Relaxed structures: amorphous SiO2/HfO2 with an oxide layer of 75% Sc and 25% Ca

Each slab has the added oxide between SiO2 below and HfO2 above. Learned potentials melted, quenched and relaxed it. DFT then relaxed only its middle, for up to 12 steps.

A slab (Ca2Hf24O107Sc6Si24), relaxed in r2SCAN:
163
Lattice="10.5 0 0 0 10.5 0 0 0 29" pbc="T T F"
O 8.869 8.301 5.433
O 10.175 5.834 5.554
O 0.759 0.532 5.691
O 0.396 3.266 5.736
O 6.502 7.397 5.68
O 6.655 10.052 5.683
O 6.299 2.237 5.82
O 8.28 4 5.835
O 0.887 8.255 5.995
Si 10.03 7.358 6.121
Si 7.415 8.677 6.078
Si 9.808 4.388 6.229
O 5.803 4.938 6.232
Si 6.811 3.659 6.426
Si 0.844 1.93 6.541
Si 6.358 0.833 6.664
Si 0.954 9.727 6.676
Si 6.037 6.415 6.876
O 2.39 1.992 7.104
O 2.43 9.941 7.344
O 4.859 0.7 7.381
O 4.779 7.23 7.518
O 7.738 0.859 7.563
O 10.222 1.77 7.741
O 9.678 7.114 7.684
O 7.6 8.695 7.72
O 10.159 9.803 7.698
Si 3.263 0.778 7.815
O 9.866 4.404 7.844
O 6.827 3.411 8.023
O 7.197 6.24 8.034
Si 9.21 0.554 8.21
Si 8.287 7.394 8.453
O 2.878 5.903 8.585
O 4.265 3.652 8.842
Si 3.914 7.117 8.861
O 1.593 3.734 9.044
Si 5.886 3.596 9.349
Si 0.084 4.274 9.289
Si 2.982 4.463 9.325
O 2.957 8.355 9.294
O 3.292 0.857 9.406
O 8.862 0.309 9.782
O 0.123 5.738 9.962
O 8.543 7.369 10.032
O 5.974 2.17 10.138
O 4.764 6.817 10.236
O 6.357 4.716 10.347
O 10.005 3.256 10.437
O 0.527 8.24 10.575
Si 2.128 8.43 10.693
Si 9.996 6.989 10.784
O 3.161 4.759 10.938
Si 2.893 0.808 10.952
O 1.518 1.631 11.066
Si 8.458 0.203 11.361
Si 3.833 6.154 11.428
O 2.51 9.809 11.421
Si 0.148 2.294 11.588
Si 5.743 1.757 11.662
O 2.641 7.237 11.666
O 4.175 1.3 11.832
Ca 7.156 6.147 11.766
O 6.888 0.59 11.873
O 9.476 1.28 12.055
O 8.494 9.282 12.072
O 9.564 6.568 12.245
O 6.03 2.9 12.799
O 4.632 5.96 12.79
O 0.661 3.002 12.946
Sc 7.184 9.343 13.639
O 6.777 7.38 13.704
O 5.064 9.567 13.968
Ca 0.081 6.898 14.198
Sc 3.557 5.006 14.326
O 2.509 6.664 14.35
Si 6.153 2.968 14.433
Si 0.526 3.37 14.495
O 10.254 4.771 14.564
Hf 4.255 7.776 14.591
O 6.534 1.447 14.948
O 4.667 3.325 15.023
O 7.217 4.093 14.959
O 8.544 9.88 15.005
O 2.026 3.647 15.122
O 10.006 2.491 15.441
O 4.861 6.056 15.415
Sc 6.902 6.466 15.44
Sc 4.635 0.113 15.642
O 2.993 1.079 15.67
Sc 8.383 1.127 15.765
O 8.873 6.431 15.756
O 3.164 8.853 15.862
O 5.994 8.316 16.129
Hf 9.143 4.493 16.277
Hf 3.216 2.741 16.578
O 4.993 1.85 17.236
O 7.946 2.616 17.347
O 0.309 4.84 17.356
O 7.402 5.178 17.415
O 0.81 10.36 17.49
O 7.886 10.473 17.54
O 4.32 4.395 17.626
Hf 2.413 8.975 17.7
O 4.439 9.884 17.733
Sc 9.629 9.17 17.778
Hf 6.174 3.507 17.867
O 0.581 7.798 18.004
Hf 6.353 8.892 17.979
O 8.158 7.926 18.341
O 2.943 7.173 18.387
O 2.614 2.038 18.463
Hf 0.846 5.947 18.859
O 5.772 7.245 18.934
Hf 4.46 0.92 19.063
Hf 0.896 1.071 19.109
Hf 8.075 1.272 19.121
Hf 4.216 5.835 19.052
Hf 7.675 6.188 19.14
O 9.82 2.223 19.152
O 6.197 2.199 19.387
O 2.593 10.142 19.529
O 6.099 4.805 19.579
O 2.47 4.921 19.619
O 9.507 5.393 19.57
O 6.116 10.174 19.6
O 9.606 10.18 19.551
O 0.816 0.865 21.215
O 4.32 0.861 21.214
O 7.824 0.864 21.218
O 0.82 6.116 21.227
O 4.322 6.111 21.223
O 7.827 6.113 21.222
O 0.823 3.589 21.422
O 4.319 3.584 21.412
O 7.824 3.587 21.417
O 0.824 8.836 21.415
O 4.325 8.834 21.409
O 7.828 8.836 21.412
Hf 2.572 4.703 21.71
Hf 6.072 4.702 21.703
Hf 9.574 4.705 21.711
Hf 2.574 9.951 21.694
Hf 6.076 9.951 21.698
Hf 9.575 9.955 21.701
Hf 0.821 2.113 22.805
Hf 4.32 2.113 22.8
Hf 7.822 2.116 22.804
Hf 0.824 7.369 22.809
Hf 4.325 7.367 22.804
Hf 7.827 7.367 22.805
O 2.57 0.82 23.165
O 6.071 0.82 23.171
O 9.572 0.823 23.175
O 2.574 3.262 23.237
O 6.069 3.262 23.227
O 9.571 3.264 23.237
O 2.574 6.074 23.181
O 6.077 6.072 23.175
O 9.573 6.075 23.185
O 2.577 8.517 23.228
O 6.075 8.514 23.226
O 9.575 8.519 23.232

A slab (Ca2Hf24O107Sc6Si24), relaxed in r2SCAN:
163
Lattice="10.5 0 0 0 10.5 0 0 0 29" pbc="T T F"
O 4.819 0.511 5.445
O 2.461 5.691 5.609
O 5.513 8.206 5.597
O 1.726 8.403 5.712
O 7.354 10.024 5.713
O 10.147 10.12 5.685
O 2.208 0.648 5.773
O 3.628 3.132 5.799
O 5.112 5.533 5.786
O 7.657 6.452 5.75
O 10.402 6.494 5.979
Si 5.764 9.775 6.04
Si 3.611 1.467 6.122
Si 3.704 4.766 6.212
Si 6.106 6.777 6.189
Si 1.471 6.856 6.246
Si 1.202 9.896 6.192
Si 8.765 9.824 6.53
Si 8.962 6.721 6.721
O 8.879 8.307 7.126
O 5.441 9.821 7.647
O 8.666 0.412 7.719
O 3.866 1.414 7.722
O 3.632 4.993 7.832
O 6.324 6.992 7.794
O 1.096 9.805 7.796
O 8.414 3.063 7.867
O 1.766 6.825 7.855
O 8.94 5.704 8
Si 5.03 0.634 8.539
Si 7.987 1.631 8.516
O 6.371 1.542 8.589
Si 3.048 6.274 8.677
Si 8.961 4.293 8.797
O 4.09 7.516 8.875
O 0.04 3.918 9.158
Si 5.645 7.225 9.248
Si 1.344 9.506 9.314
O 2.839 9.257 9.748
O 4.338 0.886 10.018
O 8.499 1.408 10.049
O 7.837 4.294 9.999
O 2.294 5.642 9.961
O 0.224 8.492 10
O 5.744 5.857 10.104
O 2.437 3.094 10.229
O 6.178 8.467 10.154
Si 1.321 4.334 10.279
O 0.969 0.216 10.476
O 5.128 3.349 10.562
Si 3.824 2.373 10.745
Si 6.333 4.472 10.705
Si 0.18 9.501 11.314
Si 8.299 0.733 11.493
Sc 3.063 10.126 11.461
O 6.844 0.032 11.724
O 0.699 4.793 11.701
Si 6.156 9.019 11.705
O 9.249 9.942 11.801
O 3.441 1.602 12.12
O 6.771 4.527 12.231
O 4.691 9.359 12.273
O 1.264 8.971 12.387
O 8.633 1.838 12.607
O 6.961 7.955 12.618
O 9.405 6.76 12.72
Ca 9.273 4.35 12.824
Sc 1.07 6.902 12.794
O 2.982 6.84 13.088
Si 8.047 7.117 13.515
O 4.624 4.961 13.569
O 6.218 2.701 13.748
Ca 4.731 0.947 13.884
Si 6.109 4.364 13.861
O 7.414 5.672 14.115
Si 3.614 5.991 14.299
Hf 7.892 1.774 14.493
O 8.71 3.406 14.939
O 8.266 7.854 14.921
O 2.34 5.161 14.979
O 1.184 7.508 15.001
O 10.193 5.381 15.157
O 9.122 0.389 15.341
O 6.524 0.491 15.382
O 4.291 6.834 15.541
O 4.116 9.777 15.517
O 6.043 4.37 15.57
Si 1.082 5.999 15.634
O 1.565 0.492 15.79
O 4.109 1.898 15.766
Sc 2.319 9.135 15.864
Sc 7.823 9.447 15.894
Hf 8.216 5.055 16.041
Hf 5.053 0.381 16.933
Sc 10.321 0.403 16.929
Hf 2.532 2.072 16.885
O 1.335 6.158 17.241
O 0.56 2.39 17.279
Hf 5.071 7.407 17.323
O 6.283 9.159 17.321
O 6.666 6.082 17.356
O 7.609 3.786 17.473
Hf 5.362 4.176 17.481
O 0.98 9.215 17.498
O 9.236 5.932 17.567
O 8.928 9.238 17.558
O 3.244 3.806 17.728
O 5.704 2.167 17.783
O 3.542 8.576 17.888
O 3.273 0.647 18.076
Sc 10.254 7.594 18.076
O 8.939 1.333 18.392
O 4.261 5.91 18.368
Hf 2.36 5.545 18.871
Hf 7.338 2.351 19.026
Hf 10.424 2.52 19.145
Hf 7.892 5.622 19.092
Hf 7.532 9.086 19.12
Hf 2.211 9.522 19.055
O 6.577 0.417 19.532
O 0.905 0.594 19.519
O 1.149 4.1 19.536
O 6.239 4.184 19.503
O 1.361 7.523 19.482
O 8.864 7.502 19.493
O 6.27 7.589 19.489
O 8.929 3.823 19.562
O 2.351 2.293 21.179
O 7.603 2.294 21.197
O 2.346 5.792 21.179
O 7.599 5.797 21.197
O 2.352 9.306 21.18
O 7.607 9.303 21.198
O 5.078 2.296 21.389
O 10.321 2.294 21.384
O 5.073 5.798 21.383
O 10.319 5.793 21.38
O 5.079 9.299 21.389
O 10.324 9.295 21.385
Hf 0.939 0.546 21.666
Hf 6.193 0.547 21.683
Hf 0.935 4.044 21.663
Hf 6.189 4.046 21.679
Hf 0.933 7.544 21.662
Hf 6.188 7.547 21.68
Hf 3.598 2.295 22.77
Hf 8.855 2.291 22.78
Hf 3.597 5.795 22.767
Hf 8.853 5.792 22.779
Hf 3.601 9.299 22.768
Hf 8.858 9.294 22.78
O 2.307 0.55 23.141
O 2.304 4.047 23.136
O 2.304 7.548 23.131
O 4.747 0.546 23.202
O 7.562 0.546 23.159
O 10.005 0.543 23.2
O 4.744 4.048 23.197
O 7.557 4.045 23.153
O 10 4.043 23.198
O 4.743 7.546 23.199
O 7.558 7.546 23.153
O 10.001 7.54 23.195

A slab (Ca2Hf24O107Sc6Si24), relaxed in r2SCAN:
163
Lattice="10.5 0 0 0 10.5 0 0 0 28" pbc="T T F"
O 3.032 5.545 5.008
O 1.016 7.548 5.043
O 3.666 2.724 5.085
O 10.329 9.98 5.234
O 8.821 7.913 5.31
O 6.169 8.656 5.434
O 4.324 0.111 5.47
O 1.853 0.997 5.616
O 9.912 2.078 5.73
O 6.963 6.157 5.673
Si 2.386 6.914 5.69
O 3.54 8.05 5.671
Si 10.304 8.427 5.712
Si 3.625 4.202 5.775
Si 3.38 1.358 5.937
Si 7.364 7.682 5.977
Si 4.714 9.126 6.015
Si 0.332 0.782 6.052
O 5.187 4.408 6.142
O 7.902 3.769 6.162
O 10.488 4.592 6.454
Si 6.7 4.818 6.519
Si 9.413 3.357 6.597
O 2.556 3.998 6.998
O 1.871 6.428 7.174
O 10.494 8.426 7.342
Si 1.29 4.928 7.41
O 3.558 1.579 7.544
O 7.48 7.823 7.576
O 4.841 9.188 7.616
O 0.295 0.471 7.656
O 6.757 5.049 8.131
O 9.469 2.91 8.158
Si 10.331 9.633 8.431
O 4.723 3.605 8.758
Si 4.055 2.103 8.945
O 0.842 4.624 8.925
O 8.781 9.582 8.947
Si 7.654 8.428 9.045
Si 4.993 9.767 9.11
O 5.037 0.853 9.366
Si 10.015 3.799 9.415
Si 7.436 5.491 9.561
O 4.23 6.236 9.589
O 6.367 9.161 9.672
O 8.862 4.837 9.793
O 0.678 9.172 9.754
O 7.708 7.055 9.886
O 3.836 8.916 9.921
O 2.868 2.196 10.034
Si 4.798 4.707 10.005
O 6.293 4.933 10.553
Si 4.274 7.52 10.55
O 10.349 2.988 10.747
O 3.886 4.248 11.241
Si 0.273 8.827 11.338
Si 3.218 2.786 11.527
O 10.033 7.352 11.473
O 9.808 10.01 11.786
O 4.806 7.414 11.976
O 4.352 1.802 12.109
O 7.15 2.186 12.142
Si 0.281 3.369 12.295
O 1.627 8.733 12.255
O 1.886 3.05 12.364
Sc 8.662 0.884 12.543
O 6.322 10.341 12.519
O -0.001 4.96 12.646
Si 5.856 1.415 12.682
Si 9.643 6.422 12.774
O 8.096 6.176 13.149
O 10.037 2.29 13.207
Sc 5.548 8.714 13.483
Si 2.338 8.572 13.736
O 3.707 9.483 13.651
O 2.629 7.004 14.101
O 10.261 7.199 14.075
O 5.627 1.632 14.289
O 8.779 0.128 14.416
O 5.752 7.011 14.596
Ca 0.465 0.845 14.853
O 2.447 1.756 15.019
O 2.379 4.653 15.012
O 1.583 9.245 15.003
Sc 4.033 0.597 15.114
Hf 7.402 5.78 15.08
O 5.77 4.572 15.204
Hf 0.708 5.818 15.25
Hf 4.096 5.899 15.211
O 5.8 9.706 15.25
O 9.386 4.933 15.323
Sc 7.181 0.708 15.376
Ca 9.401 8.766 15.981
Hf 2.321 3.104 16.494
O 0.349 2.265 16.609
O 7.742 7.216 16.603
O 3.75 7.305 16.633
O 4.316 2.123 16.682
O 7.425 2.225 16.695
O 0.618 7.251 16.753
O 3.849 10.041 16.944
O 0.808 4.678 17.049
O 3.999 4.749 17.029
O 0.485 10.101 17.045
O 7.594 10.09 17.027
Sc 9.387 3.687 17.107
O 7.488 4.73 17.053
Hf 5.785 3.531 17.215
Hf 2.126 8.907 17.215
Sc 5.851 8.967 17.173
O 2.302 2.154 18.337
Hf 0.426 1.05 18.449
Hf 7.397 6.186 18.427
Hf 4.041 1 18.488
Hf 7.623 1.016 18.516
Hf 0.789 6.088 18.523
Hf 3.989 6.257 18.485
O 5.749 7.403 18.457
O 9.252 2.33 18.628
O 5.795 2.209 18.747
O 2.292 7.514 18.708
O 9.329 5.376 18.81
O 5.785 4.928 18.907
O 2.272 10.187 18.942
O 5.747 10.18 18.885
O 2.365 4.999 19.046
O 9.283 10.309 19.051
O 0.541 0.913 20.615
O 4.048 0.915 20.61
O 7.551 0.909 20.619
O 0.537 6.161 20.616
O 4.046 6.16 20.612
O 7.543 6.16 20.615
O 0.541 3.636 20.804
O 4.044 3.639 20.805
O 7.542 3.632 20.804
O 0.545 8.889 20.807
O 4.049 8.89 20.795
O 7.551 8.885 20.807
Hf 2.292 4.756 21.097
Hf 5.795 4.757 21.099
Hf 9.291 4.755 21.097
Hf 2.298 10.008 21.093
Hf 5.802 10.008 21.093
Hf 9.298 10.008 21.104
Hf 0.544 2.172 22.196
Hf 4.045 2.173 22.194
Hf 7.544 2.171 22.2
Hf 0.542 7.422 22.196
Hf 4.045 7.425 22.189
Hf 7.544 7.42 22.197
O 2.3 0.884 22.561
O 5.796 0.884 22.563
O 9.299 0.883 22.576
O 2.293 3.325 22.624
O 5.793 3.325 22.628
O 9.292 3.324 22.625
O 2.293 6.136 22.561
O 5.796 6.135 22.567
O 9.293 6.131 22.567
O 2.299 8.575 22.618
O 5.793 8.576 22.619
O 9.295 8.573 22.632

A slab (Ca2Hf24O107Sc6Si24), relaxed in r2SCAN:
163
Lattice="10.5 0 0 0 10.5 0 0 0 29" pbc="T T F"
O 9.397 2.346 5.38
O 0.727 4.237 5.414
O 8.346 4.826 5.387
O 1.41 1.772 5.85
Si 9.644 3.925 5.782
O 10.32 10.194 5.871
O 6.551 6.678 5.994
O 3.377 3.662 6.058
Si 10.37 1.303 6.166
Si 1.814 3.294 6.26
O 2.364 9.515 6.375
Si 7.235 5.285 6.504
O 6.019 4.172 6.649
O 4.699 8.564 6.599
Si 0.819 9.331 6.826
O 4.219 6.012 6.919
Si 4.443 4.417 7.041
Si 5.361 7.169 6.986
O 0.429 7.787 7.154
O 9.6 4.135 7.369
Si 3.451 9.07 7.503
O 9.992 1.498 7.748
O 1.483 3.366 7.858
O 7.773 5.666 8.013
O 2.749 7.837 8.341
O 0.869 9.965 8.326
Si 0.24 4.218 8.488
Si 1.226 7.245 8.503
O 5.928 7.349 8.514
O 4.053 10.207 8.506
O 4.112 3.984 8.566
O 0.948 5.666 8.599
Si 10.428 0.563 9.001
Si 6.989 6.347 9.222
O 8.94 0.145 9.687
O 6.115 0.277 9.826
O 0.07 3.675 9.94
Si 4.513 0.11 9.991
Si 4.569 4.724 10.021
O 6.144 5.211 9.98
O 0.874 7.725 10.021
O 8.082 7.159 10.081
O 0.784 1.155 10.176
O 3.476 1.318 10.404
O 3.723 6.056 10.488
Si 7.562 0.14 10.593
Si 2.008 1.432 11.125
O 4.518 3.661 11.218
O 4.224 9.569 11.295
O 10.286 5.56 11.366
Si 0.435 7.03 11.399
O 7.51 9.268 11.473
Si 0.202 3.831 11.599
Si 8.215 7.823 11.567
O 7.402 1.339 11.659
O 9.452 2.806 11.744
O 1.748 2.927 11.768
Sc 3.782 7.243 12.018
O 9.812 8.087 11.969
O 2.01 0.213 12.247
O 1.667 6.986 12.52
O 7.655 6.757 12.596
Si 8.387 2.101 12.674
Si 3.545 10.284 12.716
Sc 3.901 3.163 12.913
O 4.168 1.171 13.224
O 4.842 6.099 13.185
O 0.118 4.275 13.277
Sc 8.636 5.261 13.412
O 7.638 3.294 13.493
O 9.141 0.974 13.593
O 3.506 8.931 13.611
O 2.701 4.363 14.108
Hf 1.187 5.72 14.25
Ca 0.285 8.896 14.313
O 9.839 6.535 14.458
Si 5.43 5.515 14.566
O 5.104 3.834 14.723
O 7.062 5.439 14.835
O 8.567 9.249 14.901
Si 8.451 0.353 14.954
O 7.091 1.222 15.156
O 1.885 7.148 15.522
Hf 7.052 3.217 15.557
O 1.331 2.346 15.745
O 9.061 3.593 15.702
Sc 3.428 8.639 15.721
O 4.73 6.315 15.776
O 1.809 9.909 15.949
Sc 3.018 3.68 15.952
Ca 8.308 7.278 16.019
O 9.452 0.778 16.187
Si 0.064 3.304 16.186
O 0.902 4.753 16.193
O 4.774 9.968 16.324
O 6.272 4.288 17.209
Hf 1.605 0.8 17.294
O 3.458 2.202 17.354
O 10.334 7.514 17.464
O 3.233 4.83 17.6
Hf 1.591 6.496 17.6
O 6.682 7.21 17.611
O 6.929 1.838 17.681
O 10.359 2.636 17.694
O 3.419 7.529 17.651
Hf 4.946 0.676 17.801
Hf 5.061 6.028 17.838
Hf 8.83 0.943 18.066
O 3.03 10.465 18.424
O 8.269 9.605 18.461
O 0.184 10.488 18.524
O 1.053 5.132 18.981
Hf 6.794 3.478 19.084
O 8.457 4.57 19.064
Hf 10.177 8.577 19.134
O 5.442 9.809 19.118
Hf 3.404 3.385 19.201
Hf 6.84 8.348 19.226
Sc 3.521 8.727 19.304
Hf 10.232 3.786 19.378
O 5.102 4.656 19.409
O 1.55 7.752 19.493
O 4.978 2.115 19.598
O 8.622 2.083 19.723
O 1.643 2.437 19.658
O 5.064 7.29 19.685
O 8.618 7.456 19.792
O 3.329 3.353 21.341
O 6.83 3.355 21.342
O 10.323 3.357 21.343
O 3.329 8.604 21.353
O 6.83 8.607 21.355
O 10.322 8.608 21.356
O 3.331 0.826 21.539
O 6.832 0.826 21.542
O 10.33 0.828 21.542
O 3.332 6.079 21.545
O 6.833 6.08 21.547
O 10.332 6.081 21.549
Hf 1.581 1.942 21.825
Hf 5.083 1.941 21.825
Hf 8.58 1.944 21.827
Hf 1.581 7.194 21.839
Hf 5.083 7.193 21.838
Hf 8.581 7.197 21.842
Hf 3.332 4.604 22.927
Hf 6.832 4.604 22.93
Hf 10.331 4.605 22.931
Hf 3.331 9.86 22.934
Hf 6.831 9.859 22.936
Hf 10.33 9.861 22.937
O 1.58 3.311 23.295
O 5.081 3.31 23.297
O 8.579 3.312 23.302
O 1.578 8.565 23.309
O 5.08 8.564 23.31
O 8.578 8.565 23.317
O 1.582 0.507 23.355
O 5.08 0.506 23.356
O 8.581 0.508 23.358
O 1.585 5.752 23.361
O 5.081 5.751 23.36
O 8.583 5.753 23.363

A slab (Ca2Hf24O107Sc6Si24), relaxed in r2SCAN:
163
Lattice="10.5 0 0 0 10.5 0 0 0 29" pbc="T T F"
O 9.19 0.723 5.402
O 6.332 1.3 5.381
O 3.861 0.31 5.545
O 1.359 10.039 5.628
O 3.289 8.157 5.808
O 3.444 5.372 5.961
Si 7.74 1.018 6.155
Si 4.929 1.329 6.235
Si 2.856 9.693 6.19
Si 10.483 0.13 6.273
O 4.402 2.863 6.315
Si 3.821 6.833 6.587
O 5.456 6.79 6.604
Si 3.469 4.04 6.91
O 7.414 4.981 6.874
O 7.447 10.14 6.937
O 1.947 3.514 6.96
O 8.003 7.577 6.97
O 0.426 1.409 7.143
O 7.867 2.301 7.142
O 9.841 3.925 7.108
O 9.927 9.384 7.146
Si 6.879 6.454 7.299
Si 0.567 2.962 7.534
Si 8.284 3.799 7.57
Si 8.409 9.022 7.575
O 5.157 0.792 7.768
O 3.045 9.826 7.821
O 3.082 6.84 8.065
O 3.98 4.497 8.415
O 5.314 8.679 8.588
Si 4.472 10.071 8.594
O 6.716 6.516 8.918
O 0.556 2.949 9.152
O 8.104 3.951 9.162
Si 3.34 5.729 9.209
O 8.279 9.181 9.167
Si 5.64 7.469 9.699
O 0.454 8.914 9.901
O 4.21 0.354 9.996
O 2.061 5.137 9.976
O 4.471 6.355 10.209
Si 9.44 9.436 10.281
Si 1.408 3.661 10.367
O 9.491 0.528 10.521
O 3.148 8.43 10.484
O 2.613 2.618 10.723
Si 7.779 3.826 10.758
Si 1.752 9.101 10.846
Si 3.212 1.127 11.053
O 1.911 0.165 11.23
O 6.047 8.002 11.168
O 6.325 3.602 11.347
O 8.441 5.209 11.431
O 8.831 2.789 11.463
O 0.527 4.175 11.642
O 8.959 8.695 11.584
Si 8.752 1.203 11.802
O 7.168 0.881 11.857
Sc 3.737 7.434 12.21
Sc 7.801 7.351 12.345
O 1.567 8.23 12.262
O 4.147 1.134 12.359
Si 9.796 4.933 12.379
Sc 5.872 9.989 12.464
O 9.994 6.576 12.562
Sc 5.747 2.46 12.979
O 9.535 0.804 13.154
Si 0.449 7.66 13.301
O 4.336 8.832 13.371
O 6.993 8.748 13.495
O 4.345 3.571 13.834
O 4.434 6.27 13.831
O 9.458 4.414 13.856
O 7.21 6.309 14.04
O 5.796 0.699 14.116
O 10.139 8.799 14.05
O 1.352 6.735 14.254
Si 10.23 10.45 14.384
Ca 3.426 0.12 14.527
O 1.252 0.316 14.643
O 7.162 2.785 14.607
Si 4.37 4.887 14.728
Sc 5.766 7.796 14.718
Hf 7.775 4.667 14.925
O 9.151 0.017 15.63
Hf 7.089 0.804 15.677
O 5.687 4.779 15.734
O 3.09 5.064 15.727
O 5.905 9.433 15.875
Hf 1.768 6.559 16.112
O 2.621 8.345 16.469
O 5.659 1.556 16.929
O 8.045 4.903 16.893
O 0.605 5.115 17.103
O 0.292 7.56 17.242
O 0.512 2.337 17.344
O 7.975 2.384 17.318
Ca 2.314 3.633 17.339
O 4.867 7.34 17.282
Hf 6.195 3.591 17.435
O 7.803 7.801 17.488
O 7.658 10.24 17.497
Sc 9.594 3.71 17.72
Hf 9.456 9.09 17.697
Hf 5.95 9.069 17.848
Si 2.563 9.116 17.903
O 4.325 3.353 17.958
O 1.174 9.982 17.985
O 3.858 10.125 17.961
O 2.54 5.636 18.639
Hf 4.501 1.467 18.84
O 6.127 5.226 18.77
Hf 0.672 1.236 18.941
Hf 0.593 6.372 18.895
Hf 4.419 6.359 18.892
Hf 7.788 6.406 18.899
Hf 7.768 1.153 18.985
O 9.498 0.002 19.127
O 9.47 5.248 19.151
O 2.627 8.102 19.218
O 6.006 0.059 19.299
O 2.533 2.062 19.299
O 9.545 2.541 19.449
O 6.244 2.609 19.396
O 9.562 7.846 19.401
O 6.075 7.729 19.479
O 0.829 1.405 21.05
O 4.326 1.406 21.052
O 7.828 1.405 21.051
O 0.83 6.656 21.054
O 4.327 6.655 21.055
O 7.825 6.657 21.055
O 0.827 3.927 21.243
O 4.327 3.928 21.247
O 7.828 3.928 21.246
O 0.827 9.177 21.245
O 4.33 9.18 21.244
O 7.826 9.177 21.248
Hf 2.576 2.809 21.536
Hf 6.077 2.81 21.536
Hf 9.577 2.809 21.535
Hf 2.578 8.06 21.538
Hf 6.076 8.058 21.541
Hf 9.577 8.059 21.54
Hf 0.828 0.144 22.632
Hf 4.329 0.144 22.633
Hf 7.828 0.143 22.634
Hf 0.828 5.393 22.633
Hf 4.327 5.393 22.636
Hf 7.827 5.393 22.634
O 2.576 1.433 23.008
O 6.078 1.427 23.003
O 9.577 1.429 23.004
O 2.577 6.684 23.011
O 6.074 6.679 23.011
O 9.577 6.68 23.008
O 2.575 4.242 23.062
O 6.078 4.238 23.065
O 9.578 4.24 23.063
O 2.579 9.493 23.061
O 6.076 9.487 23.07
O 9.578 9.49 23.066

A slab (Ca2Hf24O107Sc6Si24), relaxed in r2SCAN:
163
Lattice="10.5 0 0 0 10.5 0 0 0 29" pbc="T T F"
O 3.067 4.83 5.457
O 4.667 7.1 5.525
O 5.625 4.54 5.576
O 2.52 8.545 5.652
O 5.421 1.825 5.837
O 1.335 2.779 5.866
O 0.708 10.421 5.909
Si 4.436 5.567 5.971
O 0.04 7.7 5.986
O 4.965 9.688 5.969
O 9.241 5.176 6.097
O 7.597 3.036 6.335
Si 4.02 8.399 6.261
O 3.071 0.876 6.358
Si 5.995 3.208 6.441
Si 1.106 8.886 6.369
Si 1.522 1.25 6.472
Si 2.011 4.146 6.498
Si 4.64 0.647 6.603
Si 10.241 6.297 6.764
O 1.077 5.396 6.952
Si 8.636 4.002 7.066
O 4.352 5.691 7.591
O 9.753 3.099 7.807
O 2.792 3.655 7.852
O 3.855 8.33 7.891
O 1.115 1.322 8.017
O 5.402 3.393 7.966
O 1.316 8.785 7.996
O 5.012 0.699 8.187
O 7.817 4.798 8.223
O 9.558 6.74 8.184
Si 4.153 4.334 8.45
Si 10.461 2.067 8.825
Si 2.661 8.774 8.913
Si 8.626 5.834 9.152
O 7.538 6.912 9.634
O 2.996 10.158 9.623
Si 4.399 0.5 9.697
O 9.431 1.29 9.759
O 2.539 7.413 9.827
O 0.832 3.038 9.861
O 3.835 4.868 9.94
O 5.062 7.184 10.28
O 4.057 1.918 10.402
Si 3.67 6.419 10.416
O 9.229 5.208 10.524
O 5.353 10.172 10.713
Si 6.552 6.929 10.89
Si 9.035 1.629 11.31
Si 0.988 3.323 11.415
O 7.802 2.565 11.566
O 6.894 8.302 11.683
O 6.588 5.613 11.786
O 8.942 0.144 11.95
Si 3.795 2.19 12.017
O 0.676 4.84 11.96
O 3.324 6.285 12.022
O 10.412 2.277 12.124
O 2.481 3.257 12.061
Si 9.62 5.431 12.106
Si 5.772 9.386 12.063
O 2.137 8.656 12.355
O 9.732 6.994 12.524
O 3.176 0.865 12.694
O 5.029 2.925 12.688
Sc 6.79 3.917 12.751
Si 3.264 7.692 12.916
O 4.643 8.56 12.892
O 6.469 10.459 13.093
O 8.862 4.545 13.239
Si 8.117 10.454 13.325
Sc 2.309 4.986 13.592
Hf 1.857 10.16 13.667
Si 9.576 7.888 13.896
O 8.367 8.968 13.866
O 8.412 1.162 14.341
O 3 7.018 14.364
O 0.359 8.764 14.351
Sc 10.126 2.522 14.467
O 0.786 4.201 14.624
O 1.017 1.125 14.746
O 6.655 4.531 14.793
O 3.374 4.251 14.935
O 9.161 6.889 15.098
O 2.988 9.841 15.219
Ca 6.245 0.587 15.483
Sc 8.435 5.066 15.531
Sc 3.95 8.056 16.039
O 5.785 8.935 16.034
Hf 5.003 4.451 16.06
O 5.161 2.413 16.202
O 9.235 3.218 16.184
O 5.179 6.495 16.529
Hf 2.233 0.678 16.649
Sc 1.629 4.318 16.552
Ca 10.351 8.105 16.706
O 1.328 2.346 17.039
O 0.783 6.073 17.105
O 7.828 5.908 17.343
Hf 6.675 7.695 17.304
O 3.357 4.742 17.42
O 0.677 10.255 17.372
O 7.184 0.874 17.589
O 4.053 0.627 17.671
O 3.283 8.594 17.844
O 8.329 8.814 17.765
Hf 9.76 2.462 17.986
O 5.895 4.123 17.993
Hf 5.52 2.095 18.172
O 0.261 3.985 18.529
O 8.165 3.082 18.93
O 5.971 8.691 18.91
O 0.381 7.976 18.972
Hf 0.595 5.935 19.08
Hf 7.538 10.132 19.069
Hf 7.563 4.938 19.182
Hf 4.141 9.761 19.183
O 4.093 2.855 19.311
Hf 4.136 4.767 19.267
Hf 0.589 9.822 19.35
O 9.431 0.561 19.54
O 2.339 0.169 19.735
O 5.777 0.627 19.757
O 2.447 5.864 19.814
O 5.841 5.862 19.798
O 9.195 5.942 19.812
O 0.58 4.617 21.436
O 4.077 4.615 21.437
O 7.577 4.616 21.435
O 0.579 9.867 21.434
O 4.077 9.865 21.435
O 7.579 9.866 21.432
O 0.58 1.894 21.628
O 4.079 1.893 21.629
O 7.578 1.892 21.628
O 0.579 7.143 21.629
O 4.079 7.141 21.632
O 7.58 7.142 21.628
Hf 2.328 0.78 21.919
Hf 5.828 0.779 21.918
Hf 9.329 0.78 21.917
Hf 2.328 6.029 21.921
Hf 5.829 6.029 21.92
Hf 9.329 6.029 21.919
Hf 0.58 3.365 23.018
Hf 4.079 3.364 23.02
Hf 7.579 3.364 23.019
Hf 0.579 8.616 23.019
Hf 4.08 8.615 23.019
Hf 7.58 8.615 23.016
O 2.33 2.217 23.443
O 5.829 2.219 23.443
O 9.328 2.217 23.442
O 2.326 4.66 23.395
O 5.828 4.661 23.394
O 9.328 4.658 23.392
O 2.329 7.468 23.444
O 5.83 7.47 23.442
O 9.329 7.468 23.444
O 2.327 9.91 23.392
O 5.83 9.91 23.392
O 9.327 9.909 23.389
